Relaxed structures: Ni3Sn4 with Zn on 6 of 12 Sn sites

The cell and atoms relaxed within their starting symmetry. The learned potential PET-MAD chose the sites of any additives.

The crystal (Ni3Sn2Zn2), relaxed in r2SCAN:
{"group": "C2/m", "cell": {"a": 12.664, "b": 4.119, "c": 4.266, "beta": 109.67}, "sites": [["Ni", "2a", 0, 0, 0], ["Ni", "4i", 0.2394, 0, 0.2392], ["Sn", "4i", 0.1253, 0, 0.6252], ["Zn", "4i", 0.1155, 0.5, 0.1154]]}
